Relaxed structures from a DFT study of gaseous SiMe3(OAc); name: (acetato)trimethylsilane

They can include metastable forms and fragments. An ion may have rearranged or come apart. Learned potentials proposed many of the starting structures.

The neutral form of SiMe3(OAc) (5 C, 12 H, 2 O and 1 Si atoms, singlet), relaxed in ωB97X-D3(BJ):
20
pbc="F F F"
Si 0.447 -0.243 0.627
C 2.031 -0.593 -0.283
H 2.856 -0.728 0.435
H 2.288 0.236 -0.958
H 1.949 -1.516 -0.879
C -0.007 -1.657 1.749
H 0.761 -1.795 2.527
H -0.97 -1.471 2.251
H -0.093 -2.599 1.185
C 0.509 1.362 1.563
H 1.271 1.305 2.359
H -0.46 1.579 2.041
H 0.764 2.197 0.895
O -0.053 1.512 -1.661
C -0.911 0.679 -1.477
C -2.15 0.525 -2.325
O -0.856 -0.216 -0.478
H -2.178 -0.489 -2.752
H -2.154 1.273 -3.126
H -3.043 0.64 -1.693

The cation of SiMe3(OAc) (5 C, 12 H, 2 O and 1 Si atoms, charge +1, doublet), relaxed in ωB97X-D3(BJ):
20
pbc="F F F"
Si 0.298 0.3 -0.364
C 0.783 2.002 0.12
H 0.409 2.246 1.126
H 0.315 2.699 -0.596
H 1.87 2.158 0.098
C 0.883 -0.579 -1.865
H 0.561 -1.632 -1.854
H 0.422 -0.09 -2.74
H 1.974 -0.542 -1.981
C 2.227 -0.593 0.894
H 1.943 -0.162 1.859
H 3.069 -0.146 0.357
H 2.004 -1.649 0.718
O -1.513 0.463 -0.666
C -1.701 -0.311 0.328
C -3.011 -0.771 0.831
O -0.564 -0.67 0.853
H -3.825 -0.222 0.344
H -3.1 -1.848 0.612
H -3.044 -0.653 1.924

The anion of SiMe3(OAc) (5 C, 12 H, 2 O and 1 Si atoms, charge -1, doublet), relaxed in ωB97X-D3(BJ):
20
pbc="F F F"
Si -0.362 -0.265 -0.23
C -1.013 -1.975 0.275
H -1.788 -2.357 -0.412
H -0.168 -2.686 0.264
H -1.41 -1.958 1.303
C -0.646 -0.387 -2.146
H -0.041 -1.201 -2.585
H -1.707 -0.585 -2.386
H -0.354 0.55 -2.654
C -1.595 1.136 0.139
H -1.094 2.105 -0.03
H -1.918 1.113 1.192
H -2.48 1.095 -0.52
O 0.445 -0.019 1.548
C 1.629 0.061 0.936
C 2.607 1.13 1.353
O 1.341 0.006 -0.428
H 2.816 1.056 2.432
H 3.554 1.037 0.798
H 2.186 2.142 1.152

The neutral form of SiMe2(OAc) (4 C, 9 H, 2 O and 1 Si atoms, doublet), relaxed in ωB97X-D3(BJ):
16
pbc="F F F"
Si 0.52 0.082 0.365
C 1.863 -0.772 1.303
H 1.754 -1.863 1.224
H 1.832 -0.492 2.368
H 2.853 -0.488 0.909
C 0.649 1.924 0.459
H 0.593 2.261 1.507
H -0.161 2.404 -0.108
H 1.614 2.264 0.048
O -1.027 -0.531 0.627
C -0.989 -1.012 -0.695
C -2.203 -0.845 -1.544
O 0.239 -0.527 -1.181
H -2.04 -1.315 -2.525
H -3.068 -1.318 -1.057
H -2.43 0.228 -1.701

The cation of SiMe2(OAc) (4 C, 9 H, 2 O and 1 Si atoms, charge +1, singlet), relaxed in ωB97X-D3(BJ):
16
pbc="F F F"
Si 0.596 0.277 0.418
C 1.754 -0.871 1.223
H 1.487 -1.921 1.035
H 1.756 -0.695 2.312
H 2.776 -0.691 0.853
C 0.761 2.084 0.538
H 0.718 2.393 1.595
H -0.033 2.605 -0.017
H 1.74 2.397 0.137
O -1.092 -0.262 0.534
C -1.044 -0.537 -0.731
C -2.172 -1.057 -1.521
O 0.127 -0.258 -1.209
H -1.801 -1.641 -2.373
H -2.848 -1.639 -0.881
H -2.726 -0.184 -1.911

The anion of SiMe2(OAc) (4 C, 9 H, 2 O and 1 Si atoms, charge -1, singlet), relaxed in ωB97X-D3(BJ):
16
pbc="F F F"
Si 0.037 -1.037 -0.391
C -0.122 -0.967 -2.31
H 0.845 -1.18 -2.799
H -0.839 -1.739 -2.646
H -0.479 0.018 -2.664
C -1.709 -0.299 0.021
H -1.871 0.676 -0.478
H -2.481 -1.002 -0.345
H -1.88 -0.169 1.104
O 2.272 2.051 0.661
C 1.49 1.111 0.747
C 1.036 0.6 2.107
O 0.983 0.514 -0.3
H 1.057 -0.502 2.122
H 1.67 1.023 2.898
H -0.01 0.902 2.274
